Relaxed point defects in Li3Sb (Fm-3m)

Each is one defect in a periodic cell, named by the atoms that it adds and removes. Nearby atoms may have rearranged, and its site needn't be the most stable one. Unless it was free, the lattice is the bulk crystal's, which may come from another functional.

One interstitial Sb atom (Li39Sb14, charge +3), loosely relaxed in r2SCAN+rVV10:
53
Lattice="9.7851 0 -3.2617 3.2617 -9.7851 0 0 3.2617 -9.7851" pbc="T T T"
Li 8.226 -4.742 -11.464
Li 11.469 -4.895 -11.441
Li 8.282 -1.593 -11.432
Li 8.333 1.791 -11.441
Li 9.335 -6.859 -10.496
Sb 6.632 -6.523 -9.901
Sb 6.662 0.154 -9.885
Sb 3.36 -3.215 -9.806
Li 6.61 -3.207 -9.822
Li 9.877 0.119 -9.83
Li 3.225 0.209 -9.839
Sb 9.827 -3.243 -9.72
Li 10.573 -5.923 -8.846
Li 5.093 -1.341 -8.377
Li 5.032 -5.005 -8.311
Li 8.148 -4.949 -8.205
Li 1.574 -1.523 -8.236
Li 8.234 -1.474 -8.208
Li 1.683 1.744 -8.209
Li 5.014 1.731 -8.178
Li 8.205 1.583 -8.114
Sb 3.576 -3.004 -6.862
Li 9.993 -3.36 -6.685
Sb 6.568 -3.176 -6.699
Sb 3.33 0.083 -6.583
Sb 3.384 -6.484 -6.477
Sb 9.81 0.097 -6.508
Sb 9.815 -6.457 -6.42
Li 6.578 -6.409 -6.393
Li 6.589 0.084 -6.439
Li 2.188 -4.341 -5.1
Li 8.22 -1.616 -4.973
Li 8.192 -8.131 -4.872
Li 11.467 -8.095 -4.916
Li 8.215 -4.776 -4.863
Li 4.974 -8.116 -4.808
Li 5.018 -4.751 -4.82
Li 11.454 -4.804 -4.844
Li 4.967 -1.581 -4.812
Li 1.694 -1.506 -4.849
Li 9.792 -6.517 -3.385
Li 3.193 -6.398 -3.436
Sb 6.617 -6.444 -3.277
Sb 9.84 -3.145 -3.279
Sb 6.597 0.037 -3.333
Sb 3.304 -3.186 -3.166
Li 3.399 0.058 -3.155
Li 6.772 -3.127 -3.114
Li 4.85 -1.779 -1.786
Li 4.998 -8.084 -1.691
Li 4.997 -4.81 -1.66
Li 1.621 -1.561 -1.71
Li 0.028 0.013 -0.2

One interstitial Sb atom (Li39Sb14, charge -1), loosely relaxed in r2SCAN+rVV10:
53
Lattice="9.7851 0 -3.2617 3.2617 -9.7851 0 0 3.2617 -9.7851" pbc="T T T"
Li 8.111 1.519 -11.564
Li 11.407 -4.917 -11.488
Li 8.237 -1.531 -11.473
Li 8.265 -4.905 -11.397
Li 9.952 -6.798 -10.058
Li 10.058 0.234 -10.102
Li 6.78 -3.153 -9.984
Sb 9.906 -3.196 -9.903
Sb 6.441 0.026 -9.875
Sb 6.554 -6.521 -9.782
Sb 3.254 -3.304 -9.768
Li 3.351 0.001 -9.757
Li 8.531 -1.106 -8.489
Li 8.52 -5.218 -8.43
Li 1.68 -1.599 -8.275
Li 11.402 -5.003 -8.182
Li 4.936 1.649 -8.158
Li 8.145 1.601 -8.152
Li 1.717 1.74 -8.233
Li 4.976 -4.764 -8.095
Li 4.974 -1.815 -8.088
Sb 7.525 -3.112 -7.428
Sb 3.168 -6.644 -6.619
Li 3.016 -3.258 -6.578
Sb 3.257 0.081 -6.623
Li 6.565 -6.373 -6.512
Li 10.03 -3.26 -6.477
Li 6.48 -0.146 -6.541
Sb 9.795 -6.601 -6.43
Sb 9.878 0.118 -6.429
Sb 5.523 -3.416 -5.628
Li 8.074 -4.71 -4.964
Li 8.064 -1.762 -4.958
Li 8.11 -8.171 -4.894
Li 4.903 -8.127 -4.9
Li 1.646 -1.52 -4.872
Li 11.33 -8.264 -4.819
Li 11.367 -4.924 -4.778
Li 4.515 -5.419 -4.563
Li 4.528 -1.307 -4.622
Li 9.698 -6.525 -3.294
Sb 9.796 -3.218 -3.294
Sb 6.492 0 -3.269
Li 9.781 -0.004 -3.265
Sb 6.605 -6.552 -3.174
Li 6.265 -3.375 -3.069
Sb 3.131 -3.333 -3.143
Li 2.99 -6.759 -2.951
Li 3.095 0.272 -2.994
Li 4.783 -1.621 -1.655
Li 4.811 -4.993 -1.579
Li 1.641 -1.607 -1.563
Li 4.934 -8.045 -1.487

One interstitial Sb atom (Li39Sb14, charge +2, atomic moments summing to 0.5 μB), loosely relaxed in r2SCAN+rVV10:
53
Lattice="9.7851 0 -3.2617 3.2617 -9.7851 0 0 3.2617 -9.7851" pbc="T T T"
Li 8.222 -4.768 -11.514
Li 11.543 -4.819 -11.433
Li 8.289 -1.629 -11.426
Li 8.352 1.822 -11.411
Li 9.4 -6.758 -10.43
Sb 3.303 -3.235 -10.016
Sb 6.594 -6.484 -9.903
Li 6.644 -3.278 -9.892
Li 3.144 0.115 -9.855
Sb 6.679 0.146 -9.864
Li 9.895 0.081 -9.855
Sb 9.82 -3.287 -9.721
Li 10.674 -5.822 -8.73
Li 5.055 -1.455 -8.513
Li 4.968 -4.902 -8.327
Li 1.603 -1.633 -8.269
Li 8.119 -4.959 -8.206
Li 8.242 -1.516 -8.233
Li 4.973 1.721 -8.214
Li 1.674 1.772 -8.218
Li 8.235 1.589 -8.109
Sb 3.697 -2.874 -6.784
Li 9.984 -3.363 -6.713
Sb 6.594 -3.171 -6.67
Sb 3.327 0.072 -6.605
Sb 3.409 -6.462 -6.451
Li 6.536 -0.002 -6.509
Sb 9.827 0.019 -6.542
Sb 9.728 -6.474 -6.432
Li 6.556 -6.357 -6.372
Li 2.32 -4.202 -5.146
Li 11.45 -8.124 -5.024
Li 8.164 -8.172 -4.875
Li 11.39 -4.83 -4.877
Li 8.232 -1.62 -4.944
Li 1.738 -1.549 -4.876
Li 4.959 -8.129 -4.806
Li 8.21 -4.764 -4.841
Li 5.013 -4.687 -4.782
Li 4.945 -1.601 -4.701
Li 9.823 -6.573 -3.432
Sb 6.613 -6.449 -3.292
Li 3.238 -6.317 -3.346
Sb 6.615 0.043 -3.318
Sb 9.825 -3.162 -3.23
Li 3.325 0.009 -3.103
Sb 3.287 -3.19 -3.048
Li 6.788 -3.104 -3.043
Li 4.952 -8.073 -1.75
Li 5.005 -4.814 -1.658
Li 4.853 -1.751 -1.687
Li 1.588 -1.582 -1.657
Li 3.276 -9.677 -0.225

Sb in place of one Li atom (Li38Sb14, charge -2), loosely relaxed in r2SCAN+rVV10:
52
Lattice="9.7851 0 -3.2617 3.2617 -9.7851 0 0 3.2617 -9.7851" pbc="T T T"
Li 11.288 -5.002 -11.576
Li 8.128 -4.81 -11.455
Li 8.086 -1.669 -11.374
Li 8.032 1.52 -11.396
Sb 6.572 -6.56 -10.012
Li 9.618 -6.559 -9.955
Sb 3.088 -3.283 -10.029
Li 9.982 0.107 -9.936
Sb 9.841 -3.299 -9.845
Li 3.219 -0.244 -9.834
Sb 6.328 -0.15 -9.847
Li 6.165 -3.565 -9.701
Li 4.183 -5.542 -8.926
Li 8.282 -1.477 -8.461
Li 4.778 1.625 -8.353
Li 7.982 1.471 -8.272
Li 1.665 1.691 -8.262
Li 11.215 -5.066 -8.15
Li 1.692 -1.728 -8.157
Li 8.071 -4.855 -8.106
Li 4.772 -1.922 -8.105
Sb 5.549 -4.357 -6.97
Li 9.935 -2.975 -6.764
Li 6.248 0.072 -6.747
Sb 9.654 -6.658 -6.569
Sb 3.283 0.021 -6.598
Sb 9.901 0.06 -6.648
Sb 3.001 -6.71 -6.543
Li 6.724 -6.721 -6.369
Li 2.985 -3.672 -6.424
Sb 7.348 -2.357 -6.226
Li 8.198 -4.72 -5.051
Li 4.854 -1.79 -5.072
Li 11.253 -4.903 -5.017
Li 1.705 -1.577 -5.039
Li 11.283 -8.329 -4.897
Li 4.928 -8.111 -4.914
Li 8.163 -8.263 -4.812
Li 4.619 -5.185 -4.722
Li 8.714 -1.144 -4.305
Li 6.712 -3.136 -3.483
Sb 6.599 -6.488 -3.341
Li 9.73 -6.385 -3.33
Sb 3.088 -3.342 -3.349
Li 2.92 -6.751 -3.242
Li 3.313 -0.099 -3.246
Sb 6.361 -0.091 -3.194
Sb 9.854 -3.356 -3.149
Li 4.891 -8.171 -1.815
Li 4.836 -4.976 -1.805
Li 4.8 -1.834 -1.738
Li 1.634 -1.644 -1.611

Sb in place of one Li atom (Li38Sb14, charge -4), relaxed in r2SCAN+rVV10:
52
Lattice="9.7851 0 -3.2617 3.2617 -9.7851 0 0 3.2617 -9.7851" pbc="T T T"
Li 11.569 -4.981 -11.53
Li 8.236 1.8 -11.545
Li 8.119 -4.876 -11.4
Li 8.151 -1.797 -11.352
Li 9.847 -6.446 -9.85
Li 9.694 0.052 -9.856
Li 6.345 -3.274 -9.76
Sb 9.866 -3.345 -9.775
Sb 3.35 -2.925 -9.828
Sb 6.595 -0.006 -9.819
Sb 6.814 -6.569 -9.742
Li 3.252 0.063 -9.745
Li 4.782 -5.024 -8.255
Li 1.464 1.707 -8.266
Li 8.151 -1.675 -8.248
Li 5.045 1.629 -8.194
Li 8.218 -4.918 -8.116
Li 1.643 -1.651 -8.15
Li 4.943 -1.523 -8.127
Li 8.148 1.65 -8.14
Li 11.411 -4.933 -8.003
Sb 9.783 -0.049 -6.85
Li 6.459 -6.606 -6.621
Li 9.796 -3.169 -6.554
Sb 3.267 0.064 -6.61
Li 3.252 -3.357 -6.496
Sb 6.522 -3.261 -6.524
Sb 9.778 -6.594 -6.442
Li 6.589 0.077 -6.43
Sb 3.268 -6.478 -6.199
Li 1.635 -1.595 -5.047
Li 4.902 -8.177 -4.908
Li 7.999 -8.161 -4.857
Li 8.104 -5.002 -4.927
Li 11.402 -4.882 -4.902
Li 4.828 -1.61 -4.934
Li 11.583 -8.232 -4.784
Li 4.899 -4.85 -4.803
Li 8.266 -1.502 -4.794
Li 9.782 -6.592 -3.31
Li 6.706 -3.254 -3.286
Sb 3.182 -3.182 -3.275
Sb 6.231 0.039 -3.308
Sb 9.784 -0.003 -3.263
Li 3.358 -6.575 -3.194
Sb 6.455 -6.521 -3.232
Sb 9.7 -3.602 -3.224
Li 3.199 -0.086 -3.197
Li 4.899 -4.729 -1.697
Li 4.928 -1.653 -1.648
Li 4.812 -8.327 -1.505
Li 1.475 -1.544 -1.519

Sb in place of one Li atom (Li38Sb14, charge -1, atomic moments summing to 0.5 μB), loosely relaxed in r2SCAN+rVV10:
52
Lattice="9.7851 0 -3.2617 3.2617 -9.7851 0 0 3.2617 -9.7851" pbc="T T T"
Li 11.222 -5.025 -11.604
Li 8.137 -4.855 -11.477
Li 8.099 -1.667 -11.409
Li 8.093 1.556 -11.428
Li 9.697 -6.587 -9.878
Sb 6.565 -6.526 -9.932
Sb 3.092 -3.272 -9.948
Sb 9.798 -3.297 -9.871
Li 3.213 -0.277 -9.851
Sb 6.393 -0.135 -9.863
Li 9.914 0.06 -9.876
Li 6.297 -3.473 -9.846
Li 4.096 -5.596 -8.934
Li 8.235 -1.541 -8.37
Li 4.807 1.558 -8.386
Li 1.624 1.636 -8.251
Li 8.222 -4.905 -8.171
Li 1.647 -1.689 -8.164
Li 8.007 1.447 -8.234
Li 11.252 -4.939 -8.141
Li 4.888 -1.854 -8.099
Sb 5.742 -4.44 -7.154
Li 3.062 -3.704 -6.777
Sb 9.911 0.022 -6.651
Sb 9.688 -6.67 -6.589
Sb 3.244 0.019 -6.59
Li 6.184 0.152 -6.627
Li 6.781 -6.83 -6.519
Sb 3.003 -6.667 -6.522
Li 9.857 -2.941 -6.396
Sb 7.141 -2.309 -6.072
Li 8.048 -4.805 -5.073
Li 11.281 -4.952 -5.021
Li 1.67 -1.698 -5.035
Li 4.715 -1.721 -4.987
Li 11.315 -8.28 -4.917
Li 4.913 -8.098 -4.947
Li 8.131 -8.219 -4.788
Li 4.699 -5.103 -4.798
Li 8.768 -1.09 -4.312
Li 2.997 -6.709 -3.311
Sb 6.543 -6.516 -3.32
Li 9.72 -6.37 -3.336
Sb 3.129 -3.34 -3.309
Li 6.646 -3.158 -3.349
Li 3.225 -0.057 -3.296
Sb 9.836 -3.362 -3.239
Sb 6.366 -0.116 -3.248
Li 4.837 -8.189 -1.763
Li 4.831 -4.976 -1.782
Li 4.8 -1.792 -1.707
Li 1.689 -1.607 -1.568

Sb in place of one Li atom (Li38Sb14, charge -3, atomic moments summing to 0.5 μB), loosely relaxed in r2SCAN+rVV10:
52
Lattice="9.7851 0 -3.2617 3.2617 -9.7851 0 0 3.2617 -9.7851" pbc="T T T"
Li 11.511 -5.046 -11.5
Li 8.139 -4.885 -11.428
Li 8.189 -1.726 -11.363
Li 8.2 1.844 -11.441
Li 9.797 -6.406 -9.788
Li 6.382 -3.33 -9.84
Sb 9.877 -3.334 -9.808
Sb 3.3 -3.112 -9.84
Sb 6.542 -0.027 -9.824
Li 3.26 0.095 -9.755
Li 9.769 0.099 -9.834
Sb 6.838 -6.527 -9.732
Li 8.151 -1.679 -8.276
Li 4.828 -5.049 -8.192
Li 1.653 -1.645 -8.167
Li 4.902 -1.623 -8.164
Li 5.016 1.639 -8.182
Li 1.559 1.799 -8.211
Li 8.226 -4.86 -8.111
Li 8.101 1.629 -8.146
Li 11.4 -4.913 -8
Sb 9.791 -0.042 -6.877
Li 6.559 -6.525 -6.55
Sb 3.282 0.037 -6.615
Li 3.214 -3.402 -6.507
Sb 6.524 -3.262 -6.523
Li 9.834 -3.125 -6.544
Li 6.489 -0.004 -6.5
Sb 9.765 -6.563 -6.435
Sb 3.254 -6.484 -6.171
Li 1.647 -1.615 -5.05
Li 4.946 -8.156 -4.903
Li 8.03 -8.168 -4.868
Li 8.145 -4.904 -4.886
Li 11.393 -4.883 -4.883
Li 4.82 -1.668 -4.939
Li 8.22 -1.477 -4.858
Li 11.487 -8.325 -4.84
Li 4.897 -4.848 -4.774
Li 9.783 -6.622 -3.295
Li 3.25 -0.124 -3.261
Sb 6.21 -0.002 -3.318
Li 3.28 -6.625 -3.215
Sb 6.507 -6.501 -3.226
Sb 9.746 -3.416 -3.213
Sb 3.171 -3.197 -3.243
Li 6.666 -3.197 -3.209
Li 4.86 -4.801 -1.686
Li 4.849 -8.372 -1.609
Li 4.908 -1.644 -1.621
Li 1.535 -1.481 -1.55
Sb 0 0 -0.002

One Sb vacancy (Li81Sb26, charge +2, atomic moments summing to 0.2 μB), relaxed in r2SCAN+rVV10:
107
Lattice="-9.7851 0 9.7851 0 9.7851 9.7851 -9.7851 9.7851 0" pbc="T T T"
Li -6.522 6.508 0.023
Li -1.656 1.612 1.607
Li -4.896 4.896 1.636
Li -8.173 8.141 1.614
Li -0.254 3.259 3.249
Li -6.523 3.262 3.264
Sb -3.26 3.261 3.263
Li -9.765 6.508 3.265
Sb -6.523 6.529 3.265
Li -3.28 6.508 3.264
Li -6.524 9.543 3.267
Sb -9.762 9.811 3.264
Li -4.895 1.635 4.89
Li -8.15 4.894 4.893
Li -4.893 4.887 4.892
Li -1.651 4.917 4.912
Li -8.173 8.132 4.917
Li -4.872 8.139 4.918
Li -11.416 8.154 4.899
Li -11.437 11.391 4.913
Li -8.211 11.373 4.95
Li -9.762 3.261 6.506
Sb -6.521 3.259 6.527
Li -3.275 3.262 6.509
Li -13.022 6.548 6.55
Sb -9.787 6.528 6.532
Li -6.523 6.505 6.508
Sb -3.256 6.528 6.529
Sb -13.044 9.778 6.524
Sb -6.526 9.809 6.503
Sb -9.767 13.048 6.508
Li -0.03 6.554 6.556
Li -9.816 9.753 6.555
Li -3.234 9.757 6.555
Li -6.536 13.063 6.779
Li -8.176 1.614 8.135
Li -8.171 4.905 8.139
Li -4.871 4.918 8.134
Li -14.652 11.385 8.128
Li -11.417 4.896 8.156
Li -11.416 8.147 8.154
Li -14.675 8.156 8.154
Li -8.157 8.156 8.157
Li -4.888 8.151 8.156
Li -1.629 8.161 8.158
Li -11.416 11.408 8.155
Li -8.174 11.391 8.178
Li -4.874 11.403 8.173
Li -11.415 14.685 8.157
Li -8.179 14.707 8.183
Li -6.507 3.245 9.534
Sb -9.762 3.26 9.813
Sb -13.045 6.531 9.781
Sb -6.52 6.497 9.81
Li -9.812 6.551 9.757
Li -3.23 6.555 9.757
Sb -16.305 9.812 9.812
Li -13.016 9.753 9.756
Sb -9.788 9.782 9.784
Li -6.522 9.803 9.804
Sb -3.259 9.78 9.781
Li -0.024 9.761 9.762
Sb -13.065 13.044 9.803
Li -9.771 13.047 9.803
Sb -6.525 13.049 9.786
Li -3.284 13.047 9.806
Sb -9.787 16.315 9.788
Li -11.439 4.911 11.392
Li -8.202 4.944 11.363
Li -14.656 8.134 11.401
Li -11.417 8.157 11.413
Li -8.174 8.17 11.394
Li -4.873 8.175 11.396
Li -17.983 11.366 11.372
Li -14.618 11.371 11.367
Li -11.394 11.391 11.4
Li -8.151 11.422 11.421
Li -4.896 11.414 11.419
Li -14.619 14.719 11.362
Li -11.394 14.702 11.399
Li -8.151 14.674 11.422
Li -11.415 17.938 11.413
Sb -9.763 6.497 13.044
Li -6.524 6.764 13.045
Li -9.766 9.801 13.049
Sb -6.522 9.779 13.049
Li -3.281 9.8 13.047
Sb -9.785 13.048 13.049
Sb -13.07 16.281 13.048
Sb -13.068 9.811 13.052
Li -12.792 13.049 13.064
Li -11.414 8.151 14.684
Li -8.175 8.173 14.697
Li -14.63 11.364 14.733
Li -11.392 11.397 14.705
Li -8.15 11.413 14.677
Li -17.998 14.721 14.73
Li -14.633 14.727 14.726
Li -11.39 14.696 14.705
Li -14.658 17.953 14.698
Sb -9.786 9.777 16.316
Li -6.524 9.8 16.289
Sb -13.07 13.047 16.284
Sb -16.312 16.28 16.285
Li -11.415 11.411 17.941
Li -17.942 17.937 17.943
Li -14.655 14.694 17.962

Sb in place of one Li atom (Li80Sb28, charge +2), relaxed in r2SCAN+rVV10:
108
Lattice="-9.7851 0 9.7851 0 9.7851 9.7851 -9.7851 9.7851 0" pbc="T T T"
Li -3.302 3.302 0.001
Li -4.894 4.894 1.639
Li -1.678 1.687 1.679
Li -8.103 8.114 1.681
Li -6.513 3.271 3.274
Sb -3.272 3.271 3.268
Li -9.782 6.477 3.305
Sb -6.513 6.516 3.266
Li -3.28 6.521 3.267
Sb -9.796 9.789 3.274
Li -4.893 1.643 4.891
Li -8.141 4.895 4.892
Li -4.894 4.89 4.893
Li -1.648 4.895 4.888
Li -11.441 8.139 4.9
Li -8.136 8.133 4.899
Li -4.895 8.147 4.889
Li -11.441 11.434 4.903
Li -8.137 11.44 4.9
Sb -6.517 3.269 6.514
Li -3.273 3.273 6.512
Sb -9.786 6.519 6.514
Li -6.514 6.524 6.515
Sb -3.271 6.518 6.514
Li -0.002 6.475 6.472
Sb -13.046 9.784 6.524
Sb -6.514 9.785 6.512
Li -3.313 9.78 6.469
Sb -9.786 13.049 6.515
Li -9.796 9.788 6.595
Li -8.113 1.686 8.099
Li -11.442 4.908 8.127
Li -8.134 4.903 8.13
Li -4.893 4.896 8.139
Li -14.667 8.135 8.123
Li -11.427 8.139 8.14
Li -4.899 8.133 8.14
Li -1.682 8.113 8.101
Li -8.145 8.154 8.141
Li -14.667 11.432 8.126
Li -11.426 11.431 8.141
Li -8.142 11.418 8.141
Li -4.898 11.437 8.136
Li -11.436 14.664 8.133
Li -8.13 14.666 8.126
Sb -9.792 3.275 9.78
Li -6.483 3.303 9.777
Sb -13.054 6.521 9.783
Sb -6.52 6.522 9.782
Li -9.791 6.603 9.781
Sb -16.301 9.783 9.762
Li -12.975 9.783 9.765
Sb -9.786 9.785 9.783
Li -6.598 9.786 9.798
Sb -3.271 9.786 9.802
Sb -0.003 9.786 9.783
Sb -13.052 13.047 9.783
Li -9.783 12.965 9.782
Sb -6.519 13.049 9.78
Li -13.088 16.267 9.789
Sb -9.781 16.295 9.783
Li -11.442 4.904 11.438
Li -8.137 4.906 11.431
Li -14.674 8.133 11.427
Li -8.146 8.138 11.423
Li -4.905 8.138 11.438
Li -11.431 8.152 11.422
Li -14.673 11.436 11.425
Li -11.428 11.416 11.423
Li -8.145 11.432 11.424
Li -4.905 11.434 11.44
Li -14.678 14.674 11.425
Li -11.438 14.666 11.435
Li -8.131 14.661 11.436
Li -17.891 11.457 11.462
Li -11.459 17.884 11.466
Sb -9.787 6.521 13.048
Li -9.776 9.782 12.967
Sb -6.529 9.785 13.039
Li -13.059 13.045 13.05
Sb -9.787 13.051 13.05
Li -9.784 3.308 13.09
Li -16.261 9.79 13.094
Sb -13.058 9.785 13.051
Li -3.298 9.786 13.079
Sb -16.302 13.052 13.05
Li -16.3 16.297 13.05
Sb -13.056 16.301 13.051
Li -11.435 8.13 14.665
Li -8.131 8.135 14.661
Li -14.678 11.423 14.674
Li -11.436 11.436 14.665
Li -8.131 11.431 14.664
Li -17.924 14.674 14.675
Li -14.679 14.68 14.67
Li -11.432 14.675 14.671
Li -14.68 17.927 14.673
Sb -9.773 9.78 16.291
Li -6.49 9.784 16.271
Li -16.292 13.049 16.296
Sb -13.059 13.056 16.295
Li -9.789 13.094 16.258
Sb -16.3 16.299 16.296
Li -13.059 16.299 16.289
Li -11.47 11.456 17.881
Li -14.678 14.676 17.925
Li -17.894 17.882 17.885
Li -16.27 16.266 19.564

One Li vacancy (Li80Sb27, charge -1), relaxed in r2SCAN+rVV10:
107
Lattice="-9.7851 0 9.7851 0 9.7851 9.7851 -9.7851 9.7851 0" pbc="T T T"
Li -6.555 6.554 0.004
Li -1.533 1.534 1.531
Li -8.26 8.259 1.528
Li -4.894 4.895 1.624
Li -3.232 0.003 3.232
Li -0.002 3.226 3.228
Sb -6.538 6.538 3.247
Li -6.557 9.782 3.228
Li -6.522 3.261 3.263
Sb -3.253 3.254 3.251
Li -3.262 6.515 3.263
Sb -9.789 9.785 3.334
Li -4.894 1.628 4.892
Li -8.161 4.896 4.89
Li -4.894 4.887 4.89
Li -1.625 4.895 4.892
Li -8.154 8.149 4.896
Li -11.419 8.157 4.897
Li -4.894 8.162 4.891
Li -11.42 11.415 4.9
Li -8.154 11.422 4.896
Sb -6.535 3.254 6.533
Li -3.268 3.264 6.521
Sb -9.785 6.523 6.523
Li -6.522 6.518 6.518
Sb -3.251 6.537 6.533
Sb -13.047 9.785 6.524
Li -9.785 9.786 6.495
Sb -6.525 9.785 6.523
Sb -9.787 13.046 6.524
Li -9.783 3.228 6.556
Li 0 6.556 6.557
Li -3.229 9.784 6.557
Li -11.416 4.9 8.151
Li -8.151 4.891 8.152
Li -4.894 4.896 8.16
Li -11.414 8.15 8.156
Li -4.897 8.147 8.15
Li -14.673 8.154 8.155
Li -8.155 8.158 8.153
Li -14.673 11.412 8.153
Li -11.417 11.419 8.156
Li -8.156 11.411 8.155
Li -4.899 11.422 8.15
Li -11.421 14.667 8.152
Li -8.156 14.679 8.155
Li -8.25 1.533 8.252
Li -1.532 8.253 8.254
Sb -9.784 3.331 9.785
Sb -13.045 6.522 9.786
Li -9.783 6.493 9.785
Sb -6.523 6.522 9.784
Li -3.23 6.555 9.785
Sb -16.238 9.784 9.783
Li -13.075 9.784 9.788
Sb -9.786 9.784 9.785
Li -6.496 9.783 9.782
Sb -3.333 9.783 9.787
Li -16.341 13.012 9.785
Sb -13.048 13.045 9.787
Sb -6.525 13.045 9.784
Li -3.231 13.013 9.782
Li -9.788 13.074 9.786
Sb -9.787 16.236 9.786
Li -18.038 11.315 11.318
Li -11.322 18.033 11.32
Li -11.415 4.888 11.415
Li -8.15 4.9 11.419
Li -14.671 8.146 11.42
Li -8.154 8.148 11.415
Li -11.415 8.156 11.416
Li -4.898 8.155 11.417
Li -14.674 11.42 11.421
Li -11.416 11.409 11.418
Li -8.157 11.418 11.415
Li -4.898 11.413 11.416
Li -14.678 14.672 11.411
Li -11.42 14.677 11.419
Li -8.154 14.667 11.419
Sb -9.784 6.521 13.046
Sb -13.046 9.783 13.048
Sb -6.524 9.783 13.047
Sb -16.319 13.031 13.037
Sb -9.786 13.045 13.047
Sb -13.036 16.314 13.038
Li -9.787 16.339 13.015
Li -9.786 9.781 13.076
Li -13.049 13.049 13.054
Li -16.304 16.304 13.05
Li -11.417 8.145 14.674
Li -8.152 8.152 14.671
Li -14.677 11.405 14.68
Li -11.417 11.419 14.676
Li -8.152 11.41 14.674
Li -17.946 14.672 14.678
Li -14.677 14.681 14.681
Li -11.41 14.672 14.681
Li -14.677 17.94 14.679
Sb -9.783 9.782 16.237
Sb -13.033 13.03 16.323
Li -16.309 13.052 16.307
Sb -16.318 16.314 16.319
Li -13.049 16.306 16.308
Li -16.339 19.565 16.339
Li -14.677 14.672 17.947
Li -11.312 11.309 18.042
Li -18.037 18.032 18.039
